Relaxed surfaces of BRu2 (P-3m1)

Miller indices refer to the conventional cell with roughly a = 2.9 Å, c = 4.7 Å. A slab's termination, or an adsorbate's site, needn't be the most stable one. Unless it was free, the lattice is the bulk crystal's, which may come from another functional.

A (01-13) slab (10 B and 20 Ru atoms), relaxed in r2SCAN with the first 10 atoms held:
30
Lattice="2.8136 0 0 -1.4068 8.8637 0 0 0 28.1523" pbc="T T F"
B 1.407 6.028 12.009
Ru 0 0.615 12.722
Ru 0 4.588 12.674
B 0 8.038 13.387
Ru 1.407 2.624 14.1
Ru 1.407 6.597 14.052
B 0 1.184 14.765
Ru 0 8.607 15.43
Ru 0 4.634 15.479
B 1.407 3.193 16.143
Ru 1.407 1.46 7.826
B 1.407 8.802 7.852
Ru 0 3.905 8.196
Ru 0 7.555 8.717
B 1.407 2.86 9.335
Ru 0 0.615 10.022
Ru 1.407 5.548 10.002
B 0 3.729 10.234
Ru 0 7.515 11.304
Ru 1.407 2.621 11.396
Ru 0 1.707 16.848
Ru 1.407 6.601 16.756
B 0 5.493 17.919
Ru 0 8.606 18.13
Ru 1.407 3.674 18.15
B 1.407 6.362 18.817
Ru 0 1.666 19.435
Ru 0 5.316 19.956
B 1.407 0.42 20.3
Ru 1.407 7.762 20.326

A (0001) slab (3 B and 6 Ru atoms), relaxed in r2SCAN with the first 3 atoms held:
9
Lattice="2.8136 0 0 -1.4068 2.4366 0 0 0 27.1722" pbc="T T F"
Ru 1.407 0.812 12.223
B 0 0 13.586
Ru 0 1.624 14.949
Ru 1.407 0.812 7.279
B 0 0 8.561
Ru 0 1.624 9.973
Ru 1.407 0.812 17.199
B 0 0 18.611
Ru 0 1.624 19.893
